Relaxed structures from a DFT study of the reaction Si2H6(g) → Si2H5* + H* (dissociative adsorption) at two neighbouring atoms of a step's edge (bare Si and bare Si) on otherwise H-covered Si(001)-2×1 with unrebonded SB steps

They can include metastable forms and reference structures, such as a clean host or a free molecule. Learned potentials proposed many of the starting structures, and made any amorphous part.

A slab (H104Si206), relaxed in r2SCAN+rVV10 with the first 128 atoms held:
310
Lattice="15.3748 0 0 0 30.7495 0 0 0 27.5" pbc="T T F"
H 1.922 0.789 6
H 5.766 0.789 6
H 9.609 0.789 6
H 13.453 0.789 6
H 1.922 3.055 6
H 5.766 3.055 6
H 9.609 3.055 6
H 13.453 3.055 6
H 1.922 4.633 6
H 5.766 4.633 6
H 9.609 4.633 6
H 13.453 4.633 6
H 1.922 6.899 6
H 5.766 6.899 6
H 9.609 6.899 6
H 13.453 6.899 6
H 1.922 8.476 6
H 5.766 8.476 6
H 9.609 8.476 6
H 13.453 8.476 6
H 1.922 10.742 6
H 5.766 10.742 6
H 9.609 10.742 6
H 13.453 10.742 6
H 1.922 12.32 6
H 5.766 12.32 6
H 9.609 12.32 6
H 13.453 12.32 6
H 1.922 14.586 6
H 5.766 14.586 6
H 9.609 14.586 6
H 13.453 14.586 6
H 1.922 16.164 6
H 5.766 16.164 6
H 9.609 16.164 6
H 13.453 16.164 6
H 1.922 18.43 6
H 5.766 18.43 6
H 9.609 18.43 6
H 13.453 18.43 6
H 1.922 20.007 6
H 5.766 20.007 6
H 9.609 20.007 6
H 13.453 20.007 6
H 1.922 22.273 6
H 5.766 22.273 6
H 9.609 22.273 6
H 13.453 22.273 6
H 1.922 23.851 6
H 5.766 23.851 6
H 9.609 23.851 6
H 13.453 23.851 6
H 1.922 26.117 6
H 5.766 26.117 6
H 9.609 26.117 6
H 13.453 26.117 6
H 1.922 27.695 6
H 5.766 27.695 6
H 9.609 27.695 6
H 13.453 27.695 6
H 1.922 29.961 6
H 5.766 29.961 6
H 9.609 29.961 6
H 13.453 29.961 6
Si 1.922 1.922 6.968
Si 5.766 1.922 6.968
Si 9.609 1.922 6.968
Si 13.453 1.922 6.968
Si 1.922 5.766 6.968
Si 5.766 5.766 6.968
Si 9.609 5.766 6.968
Si 13.453 5.766 6.968
Si 1.922 9.609 6.968
Si 5.766 9.609 6.968
Si 9.609 9.609 6.968
Si 13.453 9.609 6.968
Si 1.922 13.453 6.968
Si 5.766 13.453 6.968
Si 9.609 13.453 6.968
Si 13.453 13.453 6.968
Si 1.922 17.297 6.968
Si 5.766 17.297 6.968
Si 9.609 17.297 6.968
Si 13.453 17.297 6.968
Si 1.922 21.14 6.968
Si 5.766 21.14 6.968
Si 9.609 21.14 6.968
Si 13.453 21.14 6.968
Si 1.922 24.984 6.968
Si 5.766 24.984 6.968
Si 9.609 24.984 6.968
Si 13.453 24.984 6.968
Si 1.922 28.828 6.968
Si 5.766 28.828 6.968
Si 9.609 28.828 6.968
Si 13.453 28.828 6.968
Si 0 1.922 8.327
Si 3.844 1.922 8.327
Si 7.687 1.922 8.327
Si 11.531 1.922 8.327
Si 0 5.766 8.327
Si 3.844 5.766 8.327
Si 7.687 5.766 8.327
Si 11.531 5.766 8.327
Si 0 9.609 8.327
Si 3.844 9.609 8.327
Si 7.687 9.609 8.327
Si 11.531 9.609 8.327
Si 0 13.453 8.327
Si 3.844 13.453 8.327
Si 7.687 13.453 8.327
Si 11.531 13.453 8.327
Si 0 17.297 8.327
Si 3.844 17.297 8.327
Si 7.687 17.297 8.327
Si 11.531 17.297 8.327
Si 0 21.14 8.327
Si 3.844 21.14 8.327
Si 7.687 21.14 8.327
Si 11.531 21.14 8.327
Si 0 24.984 8.327
Si 3.844 24.984 8.327
Si 7.687 24.984 8.327
Si 11.531 24.984 8.327
Si 0 28.828 8.327
Si 3.844 28.828 8.327
Si 7.687 28.828 8.327
Si 11.531 28.828 8.327
Si 0 0.001 9.624
Si 3.844 0.002 9.624
Si 7.687 0.002 9.624
Si 11.531 0.002 9.624
Si 0.008 7.685 9.622
Si 3.851 7.686 9.624
Si 7.689 7.687 9.625
Si 11.53 7.686 9.626
Si 0.004 3.843 9.744
Si 3.845 3.843 9.745
Si 7.688 3.843 9.744
Si 11.531 3.843 9.744
Si 3.874 11.516 9.719
Si 7.665 11.51 9.717
Si 11.537 11.517 9.713
Si 15.368 11.514 9.712
Si 3.874 15.37 9.689
Si 7.651 15.374 9.686
Si 11.543 15.369 9.686
Si 15.357 15.367 9.691
Si 3.877 19.219 9.681
Si 7.647 19.22 9.679
Si 11.562 19.218 9.683
Si 15.342 19.219 9.681
Si 3.863 23.065 9.686
Si 7.666 23.066 9.686
Si 11.55 23.065 9.687
Si 15.354 23.065 9.687
Si 3.861 26.923 9.714
Si 7.67 26.924 9.714
Si 11.548 26.923 9.714
Si 15.358 26.923 9.715
Si 1.922 0.02 10.932
Si 5.766 0.007 10.932
Si 9.609 0.022 10.932
Si 13.453 0.004 10.932
Si 1.929 7.665 10.931
Si 5.77 7.687 10.938
Si 9.61 7.676 10.938
Si 13.46 7.669 10.923
Si 9.602 19.227 10.948
Si 1.928 15.327 10.993
Si 9.6 15.34 10.987
Si 1.922 19.217 10.953
Si 1.921 23.108 10.995
Si 9.607 23.112 10.995
Si 13.456 3.837 11.147
Si 1.931 11.446 11.052
Si 9.605 11.461 11.058
Si 13.452 11.494 11.121
Si 5.766 15.359 11.121
Si 13.441 15.386 11.104
Si 5.762 19.216 11.124
Si 13.453 19.218 11.121
Si 13.452 23.049 11.1
Si 5.764 23.051 11.1
Si 5.765 26.919 11.14
Si 13.453 26.917 11.14
Si 1.922 26.993 11.052
Si 9.609 26.995 11.052
Si 1.925 3.842 11.152
Si 5.767 3.845 11.151
Si 9.609 3.843 11.151
Si 5.771 11.544 11.161
Si 1.945 13.385 12.335
Si 9.427 13.399 12.341
Si 1.924 17.285 12.268
Si 9.587 17.298 12.259
Si 1.921 21.149 12.268
Si 9.604 21.154 12.268
Si 1.921 25.054 12.334
Si 9.607 25.057 12.335
Si 1.923 1.83 12.416
Si 5.766 1.826 12.411
Si 9.609 1.832 12.416
Si 13.454 1.823 12.411
Si 1.93 5.854 12.414
Si 5.77 5.863 12.411
Si 9.605 5.856 12.412
Si 13.462 5.853 12.405
Si 1.934 9.487 12.396
Si 5.774 9.514 12.408
Si 9.603 9.503 12.409
Si 13.468 9.489 12.397
Si 1.922 28.948 12.399
Si 5.766 28.935 12.407
Si 13.453 28.933 12.408
Si 9.609 28.95 12.399
Si 13.487 13.44 12.492
Si 5.768 17.29 12.513
Si 13.456 17.296 12.524
Si 5.764 21.142 12.519
Si 13.451 21.14 12.523
Si 5.764 24.956 12.495
Si 13.452 24.954 12.496
Si 5.865 13.48 12.56
Si 0 1.209 13.628
Si 3.845 1.21 13.628
Si 7.687 1.211 13.628
Si 11.532 1.21 13.628
Si 0.006 6.47 13.625
Si 3.85 6.479 13.628
Si 7.688 6.48 13.632
Si 11.536 6.459 13.615
Si 0.015 8.88 13.617
Si 3.854 8.891 13.623
Si 7.687 8.895 13.636
Si 11.542 8.865 13.593
Si 11.387 13.69 13.551
Si 0.001 29.547 13.624
Si 3.844 29.548 13.624
Si 7.688 29.549 13.624
Si 11.531 29.548 13.623
Si 11.411 17.333 13.733
Si 0.098 13.477 13.784
Si 3.813 13.475 13.757
Si 0.114 17.295 13.763
Si 3.738 17.295 13.758
Si 7.788 17.274 13.768
Si 0.11 21.137 13.761
Si 3.732 21.137 13.76
Si 7.794 21.136 13.762
Si 11.416 21.145 13.759
Si 0.07 24.955 13.768
Si 3.772 24.956 13.769
Si 7.756 24.958 13.769
Si 11.459 24.96 13.768
Si 7.765 13.194 13.981
H 11.074 12.244 14.502
H 0.113 12.249 14.641
H 3.753 12.268 14.642
H 0.086 26.171 14.641
H 3.754 26.173 14.641
H 7.772 26.176 14.64
H 11.444 26.178 14.638
Si 8.335 15.301 14.933
H 3.847 1.738 15.025
H 7.684 1.739 15.025
H 11.535 1.739 15.024
H 15.371 1.738 15.025
H 0 5.945 15.023
H 3.849 5.949 15.025
H 7.69 5.939 15.024
H 11.542 5.952 15.02
H 0.019 9.409 15.013
H 3.835 9.417 15.02
H 7.694 9.412 15.036
H 11.583 9.366 15
Si 0.731 15.391 15.004
Si 3.144 15.377 14.987
Si 10.745 15.447 14.968
Si 0.72 19.217 14.98
Si 3.127 19.214 14.977
Si 8.39 19.206 14.974
Si 10.797 19.231 14.98
Si 0.716 23.047 14.996
Si 3.127 23.048 14.995
Si 8.4 23.049 14.994
Si 10.811 23.054 14.996
H 0.008 29.018 15.019
H 3.836 29.019 15.019
H 7.696 29.02 15.019
H 11.523 29.019 15.019
H 9.936 10.749 16.019
Si 10.758 11.977 16.035
H 13.668 10.749 16.285
H 11.396 15.366 16.31
H 0.191 15.406 16.396
H 3.669 15.407 16.384
H 7.903 15.433 16.36
H 0.181 19.216 16.372
H 3.661 19.217 16.371
H 7.865 19.222 16.371
H 11.346 19.215 16.369
H 0.179 23.03 16.389
H 3.662 23.03 16.388
H 7.866 23.034 16.388
H 11.348 23.033 16.388
H 9.987 13.132 16.541
H 13.577 13.136 16.738
Si 12.905 11.829 16.951
H 12.786 11.555 18.404

A slab (H104Si206), relaxed in r2SCAN+rVV10 with the first 128 atoms held:
310
Lattice="15.3748 0 0 0 30.7495 0 0 0 27.5" pbc="T T F"
H 1.922 0.789 6
H 5.766 0.789 6
H 9.609 0.789 6
H 13.453 0.789 6
H 1.922 3.055 6
H 5.766 3.055 6
H 9.609 3.055 6
H 13.453 3.055 6
H 1.922 4.633 6
H 5.766 4.633 6
H 9.609 4.633 6
H 13.453 4.633 6
H 1.922 6.899 6
H 5.766 6.899 6
H 9.609 6.899 6
H 13.453 6.899 6
H 1.922 8.476 6
H 5.766 8.476 6
H 9.609 8.476 6
H 13.453 8.476 6
H 1.922 10.742 6
H 5.766 10.742 6
H 9.609 10.742 6
H 13.453 10.742 6
H 1.922 12.32 6
H 5.766 12.32 6
H 9.609 12.32 6
H 13.453 12.32 6
H 1.922 14.586 6
H 5.766 14.586 6
H 9.609 14.586 6
H 13.453 14.586 6
H 1.922 16.164 6
H 5.766 16.164 6
H 9.609 16.164 6
H 13.453 16.164 6
H 1.922 18.43 6
H 5.766 18.43 6
H 9.609 18.43 6
H 13.453 18.43 6
H 1.922 20.007 6
H 5.766 20.007 6
H 9.609 20.007 6
H 13.453 20.007 6
H 1.922 22.273 6
H 5.766 22.273 6
H 9.609 22.273 6
H 13.453 22.273 6
H 1.922 23.851 6
H 5.766 23.851 6
H 9.609 23.851 6
H 13.453 23.851 6
H 1.922 26.117 6
H 5.766 26.117 6
H 9.609 26.117 6
H 13.453 26.117 6
H 1.922 27.695 6
H 5.766 27.695 6
H 9.609 27.695 6
H 13.453 27.695 6
H 1.922 29.961 6
H 5.766 29.961 6
H 9.609 29.961 6
H 13.453 29.961 6
Si 1.922 1.922 6.968
Si 5.766 1.922 6.968
Si 9.609 1.922 6.968
Si 13.453 1.922 6.968
Si 1.922 5.766 6.968
Si 5.766 5.766 6.968
Si 9.609 5.766 6.968
Si 13.453 5.766 6.968
Si 1.922 9.609 6.968
Si 5.766 9.609 6.968
Si 9.609 9.609 6.968
Si 13.453 9.609 6.968
Si 1.922 13.453 6.968
Si 5.766 13.453 6.968
Si 9.609 13.453 6.968
Si 13.453 13.453 6.968
Si 1.922 17.297 6.968
Si 5.766 17.297 6.968
Si 9.609 17.297 6.968
Si 13.453 17.297 6.968
Si 1.922 21.14 6.968
Si 5.766 21.14 6.968
Si 9.609 21.14 6.968
Si 13.453 21.14 6.968
Si 1.922 24.984 6.968
Si 5.766 24.984 6.968
Si 9.609 24.984 6.968
Si 13.453 24.984 6.968
Si 1.922 28.828 6.968
Si 5.766 28.828 6.968
Si 9.609 28.828 6.968
Si 13.453 28.828 6.968
Si 0 1.922 8.327
Si 3.844 1.922 8.327
Si 7.687 1.922 8.327
Si 11.531 1.922 8.327
Si 0 5.766 8.327
Si 3.844 5.766 8.327
Si 7.687 5.766 8.327
Si 11.531 5.766 8.327
Si 0 9.609 8.327
Si 3.844 9.609 8.327
Si 7.687 9.609 8.327
Si 11.531 9.609 8.327
Si 0 13.453 8.327
Si 3.844 13.453 8.327
Si 7.687 13.453 8.327
Si 11.531 13.453 8.327
Si 0 17.297 8.327
Si 3.844 17.297 8.327
Si 7.687 17.297 8.327
Si 11.531 17.297 8.327
Si 0 21.14 8.327
Si 3.844 21.14 8.327
Si 7.687 21.14 8.327
Si 11.531 21.14 8.327
Si 0 24.984 8.327
Si 3.844 24.984 8.327
Si 7.687 24.984 8.327
Si 11.531 24.984 8.327
Si 0 28.828 8.327
Si 3.844 28.828 8.327
Si 7.687 28.828 8.327
Si 11.531 28.828 8.327
Si 0 0.002 9.624
Si 3.843 0.002 9.624
Si 7.687 0.001 9.624
Si 11.53 0.001 9.624
Si 3.844 7.686 9.625
Si 7.68 7.685 9.622
Si 11.526 7.686 9.625
Si 15.373 7.687 9.626
Si 0.001 3.843 9.744
Si 3.842 3.843 9.745
Si 7.684 3.843 9.743
Si 11.529 3.843 9.744
Si 3.874 11.515 9.719
Si 7.663 11.511 9.717
Si 11.538 11.517 9.714
Si 15.366 11.512 9.714
Si -0.001 15.373 9.68
Si 3.883 15.37 9.69
Si 7.665 15.369 9.694
Si 11.545 15.37 9.685
Si 3.878 19.219 9.68
Si 7.649 19.22 9.679
Si 11.563 19.218 9.682
Si 15.342 19.218 9.682
Si 3.863 23.065 9.686
Si 7.666 23.065 9.686
Si 11.55 23.065 9.687
Si 15.354 23.065 9.687
Si 3.86 26.923 9.714
Si 7.67 26.923 9.714
Si 11.548 26.923 9.715
Si 15.357 26.923 9.715
Si 1.922 0.021 10.932
Si 5.765 0.006 10.933
Si 9.609 0.019 10.932
Si 13.453 0.005 10.932
Si 1.921 7.667 10.933
Si 5.763 7.686 10.938
Si 9.6 7.665 10.928
Si 13.449 7.68 10.933
Si 9.604 19.22 10.948
Si 1.937 15.329 10.992
Si 9.614 15.314 11.008
Si 1.923 19.218 10.953
Si 1.922 23.109 10.994
Si 9.608 23.108 10.995
Si 9.605 3.838 11.148
Si 13.453 3.84 11.147
Si 1.93 11.446 11.052
Si 9.604 11.457 11.055
Si 13.449 11.501 11.127
Si 5.775 15.354 11.125
Si 13.462 15.41 11.074
Si 5.763 19.215 11.123
Si 13.453 19.222 11.123
Si 5.765 23.05 11.1
Si 13.452 23.051 11.1
Si 5.765 26.918 11.14
Si 13.452 26.918 11.14
Si 1.922 26.993 11.052
Si 9.608 26.993 11.052
Si 1.921 3.843 11.153
Si 5.763 3.844 11.151
Si 5.77 11.544 11.163
Si 1.956 13.386 12.334
Si 1.928 17.286 12.267
Si 9.588 17.288 12.258
Si 1.922 21.15 12.268
Si 9.605 21.148 12.267
Si 1.921 25.054 12.334
Si 9.607 25.054 12.334
Si 1.921 1.831 12.416
Si 5.765 1.825 12.411
Si 9.608 1.829 12.415
Si 13.452 1.824 12.411
Si 9.594 5.849 12.407
Si 1.922 5.856 12.416
Si 5.763 5.862 12.411
Si 13.453 5.856 12.407
Si 1.923 9.489 12.399
Si 5.765 9.513 12.408
Si 9.584 9.491 12.388
Si 13.446 9.498 12.42
Si 9.445 13.366 12.381
Si 13.514 13.485 12.447
Si 1.921 28.949 12.399
Si 5.765 28.934 12.407
Si 9.608 28.948 12.399
Si 13.452 28.934 12.408
Si 5.771 17.288 12.511
Si 13.457 17.299 12.524
Si 5.765 21.14 12.519
Si 13.452 21.143 12.524
Si 5.765 24.955 12.495
Si 13.452 24.955 12.497
Si 5.88 13.476 12.567
Si 11.444 13.709 13.545
Si -0.001 1.21 13.628
Si 3.844 1.21 13.628
Si 7.685 1.209 13.628
Si 11.531 1.21 13.628
Si 3.843 6.479 13.629
Si 7.681 6.477 13.63
Si 11.521 6.453 13.613
Si 15.372 6.473 13.628
Si 0.002 8.884 13.624
Si 3.845 8.891 13.624
Si 7.678 8.891 13.632
Si 11.502 8.857 13.595
Si 0 29.548 13.624
Si 3.843 29.548 13.623
Si 7.687 29.547 13.624
Si 11.53 29.548 13.623
Si 11.408 17.326 13.737
Si 0.103 13.49 13.769
Si 3.823 13.475 13.757
Si 0.117 17.298 13.761
Si 3.742 17.297 13.757
Si 7.79 17.268 13.765
Si 0.111 21.139 13.761
Si 3.733 21.138 13.76
Si 7.795 21.131 13.762
Si 11.416 21.142 13.759
Si 0.07 24.956 13.769
Si 3.772 24.956 13.768
Si 7.756 24.955 13.769
Si 11.458 24.957 13.769
Si 7.765 13.168 14.013
H 11.398 12.258 14.47
H 0.087 12.263 14.627
H 3.756 12.269 14.644
H 0.087 26.173 14.641
H 3.755 26.173 14.64
H 7.773 26.172 14.641
H 11.442 26.174 14.64
Si 8.327 15.289 14.931
H 3.846 1.738 15.025
H 7.684 1.738 15.025
H 11.533 1.739 15.024
H 15.37 1.738 15.025
H 3.842 5.949 15.025
H 7.685 5.936 15.022
H 11.525 5.945 15.018
H 15.367 5.948 15.026
H 11.459 9.348 15.007
H 0.009 9.411 15.023
H 3.829 9.417 15.021
H 7.702 9.414 15.028
Si 0.737 15.395 15
Si 3.15 15.378 14.986
Si 10.73 15.437 14.973
Si 0.722 19.219 14.979
Si 3.129 19.215 14.976
Si 8.391 19.2 14.972
Si 10.798 19.227 14.981
Si 0.717 23.049 14.996
Si 3.128 23.048 14.995
Si 8.399 23.045 14.994
Si 10.81 23.05 14.996
H 0.008 29.019 15.019
H 3.835 29.018 15.019
H 7.694 29.018 15.019
H 11.523 29.019 15.019
H 13.081 11.001 15.563
Si 12.125 12.089 15.868
H 12.877 13.328 16.162
H 11.363 15.364 16.323
H 0.191 15.4 16.391
H 3.673 15.41 16.384
H 7.9 15.444 16.359
H 0.183 19.216 16.372
H 3.663 19.219 16.371
H 7.866 19.215 16.37
H 11.347 19.211 16.369
H 0.181 23.031 16.389
H 3.663 23.031 16.388
H 7.865 23.031 16.388
H 11.347 23.03 16.388
H 9.497 10.563 16.717
Si 10.326 11.64 17.298
H 9.559 12.895 17.466
H 10.908 11.211 18.595

A slab (H104Si206), relaxed in r2SCAN+rVV10 with the first 128 atoms held:
310
Lattice="15.3748 0 0 0 30.7495 0 0 0 27.5" pbc="T T F"
H 1.922 0.789 6
H 5.766 0.789 6
H 9.609 0.789 6
H 13.453 0.789 6
H 1.922 3.055 6
H 5.766 3.055 6
H 9.609 3.055 6
H 13.453 3.055 6
H 1.922 4.633 6
H 5.766 4.633 6
H 9.609 4.633 6
H 13.453 4.633 6
H 1.922 6.899 6
H 5.766 6.899 6
H 9.609 6.899 6
H 13.453 6.899 6
H 1.922 8.476 6
H 5.766 8.476 6
H 9.609 8.476 6
H 13.453 8.476 6
H 1.922 10.742 6
H 5.766 10.742 6
H 9.609 10.742 6
H 13.453 10.742 6
H 1.922 12.32 6
H 5.766 12.32 6
H 9.609 12.32 6
H 13.453 12.32 6
H 1.922 14.586 6
H 5.766 14.586 6
H 9.609 14.586 6
H 13.453 14.586 6
H 1.922 16.164 6
H 5.766 16.164 6
H 9.609 16.164 6
H 13.453 16.164 6
H 1.922 18.43 6
H 5.766 18.43 6
H 9.609 18.43 6
H 13.453 18.43 6
H 1.922 20.007 6
H 5.766 20.007 6
H 9.609 20.007 6
H 13.453 20.007 6
H 1.922 22.273 6
H 5.766 22.273 6
H 9.609 22.273 6
H 13.453 22.273 6
H 1.922 23.851 6
H 5.766 23.851 6
H 9.609 23.851 6
H 13.453 23.851 6
H 1.922 26.117 6
H 5.766 26.117 6
H 9.609 26.117 6
H 13.453 26.117 6
H 1.922 27.695 6
H 5.766 27.695 6
H 9.609 27.695 6
H 13.453 27.695 6
H 1.922 29.961 6
H 5.766 29.961 6
H 9.609 29.961 6
H 13.453 29.961 6
Si 1.922 1.922 6.968
Si 5.766 1.922 6.968
Si 9.609 1.922 6.968
Si 13.453 1.922 6.968
Si 1.922 5.766 6.968
Si 5.766 5.766 6.968
Si 9.609 5.766 6.968
Si 13.453 5.766 6.968
Si 1.922 9.609 6.968
Si 5.766 9.609 6.968
Si 9.609 9.609 6.968
Si 13.453 9.609 6.968
Si 1.922 13.453 6.968
Si 5.766 13.453 6.968
Si 9.609 13.453 6.968
Si 13.453 13.453 6.968
Si 1.922 17.297 6.968
Si 5.766 17.297 6.968
Si 9.609 17.297 6.968
Si 13.453 17.297 6.968
Si 1.922 21.14 6.968
Si 5.766 21.14 6.968
Si 9.609 21.14 6.968
Si 13.453 21.14 6.968
Si 1.922 24.984 6.968
Si 5.766 24.984 6.968
Si 9.609 24.984 6.968
Si 13.453 24.984 6.968
Si 1.922 28.828 6.968
Si 5.766 28.828 6.968
Si 9.609 28.828 6.968
Si 13.453 28.828 6.968
Si 0 1.922 8.327
Si 3.844 1.922 8.327
Si 7.687 1.922 8.327
Si 11.531 1.922 8.327
Si 0 5.766 8.327
Si 3.844 5.766 8.327
Si 7.687 5.766 8.327
Si 11.531 5.766 8.327
Si 0 9.609 8.327
Si 3.844 9.609 8.327
Si 7.687 9.609 8.327
Si 11.531 9.609 8.327
Si 0 13.453 8.327
Si 3.844 13.453 8.327
Si 7.687 13.453 8.327
Si 11.531 13.453 8.327
Si 0 17.297 8.327
Si 3.844 17.297 8.327
Si 7.687 17.297 8.327
Si 11.531 17.297 8.327
Si 0 21.14 8.327
Si 3.844 21.14 8.327
Si 7.687 21.14 8.327
Si 11.531 21.14 8.327
Si 0 24.984 8.327
Si 3.844 24.984 8.327
Si 7.687 24.984 8.327
Si 11.531 24.984 8.327
Si 0 28.828 8.327
Si 3.844 28.828 8.327
Si 7.687 28.828 8.327
Si 11.531 28.828 8.327
Si 0 0.002 9.624
Si 3.843 0.001 9.624
Si 7.687 0.001 9.624
Si 11.531 0.002 9.624
Si 3.835 7.684 9.62
Si 7.689 7.686 9.624
Si 11.532 7.686 9.623
Si 15.37 7.686 9.625
Si 0 3.843 9.744
Si 3.839 3.842 9.742
Si 7.688 3.842 9.743
Si 11.533 3.842 9.742
Si 3.852 11.514 9.715
Si 7.682 11.518 9.716
Si 11.552 11.511 9.72
Si 15.344 11.516 9.721
Si 3.858 15.367 9.691
Si 7.676 15.368 9.689
Si 11.56 15.371 9.693
Si 15.343 15.369 9.691
Si 3.876 19.219 9.681
Si 7.654 19.219 9.68
Si 11.572 19.221 9.676
Si 15.343 19.22 9.679
Si 3.864 23.066 9.686
Si 7.669 23.066 9.686
Si 11.553 23.066 9.685
Si 15.356 23.066 9.685
Si 3.861 26.924 9.714
Si 7.671 26.924 9.714
Si 11.549 26.924 9.714
Si 15.358 26.924 9.714
Si 1.922 0.02 10.932
Si 5.765 0.003 10.932
Si 9.609 0.02 10.932
Si 13.453 0.007 10.932
Si 1.917 7.666 10.933
Si 5.758 7.667 10.918
Si 9.612 7.67 10.933
Si 13.45 7.686 10.937
Si 9.615 19.231 10.94
Si 1.914 15.326 10.996
Si 9.61 15.325 11.006
Si 1.922 19.218 10.953
Si 1.923 23.109 10.994
Si 9.612 23.114 10.993
Si 5.76 3.833 11.142
Si 9.613 3.837 11.145
Si 1.914 11.445 11.054
Si 5.769 11.496 11.127
Si 9.613 11.457 11.065
Si 5.775 15.39 11.102
Si 13.449 15.358 11.124
Si 5.764 19.222 11.121
Si 13.458 19.221 11.12
Si 5.766 23.052 11.099
Si 13.455 23.054 11.099
Si 5.766 26.919 11.139
Si 13.454 26.92 11.139
Si 1.922 26.994 11.052
Si 9.61 26.996 11.05
Si 1.92 3.842 11.153
Si 13.453 3.844 11.151
Si 13.446 11.545 11.165
Si 9.629 17.304 12.249
Si 1.898 13.383 12.34
Si 1.919 17.286 12.268
Si 1.923 21.15 12.267
Si 9.614 21.156 12.265
Si 1.923 25.055 12.334
Si 9.612 25.058 12.333
Si 1.921 1.831 12.416
Si 5.764 1.822 12.41
Si 9.61 1.83 12.415
Si 13.453 1.826 12.411
Si 5.753 5.847 12.396
Si 9.619 5.847 12.403
Si 1.916 5.855 12.415
Si 13.45 5.862 12.409
Si 1.914 9.487 12.401
Si 5.753 9.484 12.393
Si 9.616 9.492 12.407
Si 13.445 9.512 12.408
Si 9.778 13.376 12.38
Si 1.921 28.949 12.399
Si 5.766 28.933 12.408
Si 9.609 28.949 12.399
Si 13.453 28.935 12.407
Si 5.73 13.45 12.495
Si 5.762 17.301 12.523
Si 13.454 17.296 12.506
Si 5.767 21.144 12.523
Si 13.455 21.145 12.517
Si 5.767 24.957 12.495
Si 13.455 24.958 12.494
Si 13.349 13.481 12.57
Si -0.001 1.21 13.629
Si 3.844 1.209 13.628
Si 7.687 1.21 13.627
Si 11.532 1.21 13.628
Si 7.684 6.438 13.598
Si 3.841 6.47 13.625
Si 11.531 6.474 13.629
Si 15.37 6.478 13.629
Si 7.678 8.837 13.578
Si 3.837 8.88 13.62
Si 11.533 8.888 13.634
Si 15.366 8.89 13.625
Si 7.816 13.717 13.573
Si 0 29.548 13.624
Si 3.843 29.547 13.624
Si 7.688 29.548 13.623
Si 11.531 29.548 13.624
Si 11.432 17.294 13.749
Si 7.81 17.36 13.727
Si 0.03 13.477 13.76
Si 3.746 13.482 13.788
Si 0.105 17.299 13.757
Si 3.729 17.299 13.763
Si 0.111 21.14 13.759
Si 3.733 21.14 13.761
Si 11.425 21.144 13.759
Si 7.803 21.159 13.757
Si 0.072 24.958 13.768
Si 3.774 24.958 13.768
Si 7.76 24.969 13.766
Si 11.463 24.963 13.767
Si 11.456 13.203 14.01
H 0.089 12.272 14.649
H 0.09 26.176 14.639
H 3.757 26.175 14.64
H 7.775 26.191 14.631
H 11.447 26.183 14.636
H 3.747 12.261 14.654
H 8.023 12.41 14.744
Si 10.895 15.328 14.919
H 3.848 1.738 15.025
H 7.684 1.74 15.023
H 11.533 1.739 15.025
H 15.372 1.739 15.025
H 3.85 5.941 15.022
H 7.678 5.936 15.005
H 11.529 5.933 15.021
H 15.369 5.948 15.025
H 7.633 9.294 14.993
H 0.007 9.416 15.021
H 3.846 9.413 15.016
H 11.526 9.404 15.034
Si 0.698 15.382 14.987
Si 3.11 15.397 15.004
Si 8.485 15.482 14.958
Si 0.716 19.218 14.976
Si 3.123 19.221 14.98
Si 10.829 19.216 14.969
Si 8.423 19.25 14.98
Si 0.717 23.05 14.995
Si 3.128 23.05 14.996
Si 8.408 23.065 14.995
Si 10.819 23.056 14.993
H 0.008 29.019 15.019
H 3.835 29.018 15.019
H 7.696 29.02 15.019
H 11.523 29.019 15.019
H 9.381 10.747 15.824
Si 8.335 11.739 16.139
H 7.838 15.408 16.302
H 11.344 15.498 16.336
H 7.018 11.101 16.391
H 0.172 15.414 16.384
H 3.651 15.411 16.396
H 0.181 19.22 16.37
H 3.661 19.219 16.372
H 7.873 19.225 16.368
H 11.36 19.223 16.365
H 0.181 23.032 16.388
H 3.664 23.032 16.389
H 7.871 23.039 16.387
H 11.354 23.037 16.387
H 10.013 14.045 17.668
Si 8.877 13.138 17.93
H 7.678 13.883 18.376
H 9.252 12.152 18.98
